Relaxed crystal structures

MnZnGe (F-43m), relaxed in r2SCAN:
{"group": "F-43m", "cell": {"a": 5.9}, "sites": [["Mn", "4c", 0.25, 0.25, 0.25], ["Zn", "4b", 0.5, 0.5, 0.5], ["Ge", "4a", 0, 0, 0]]}
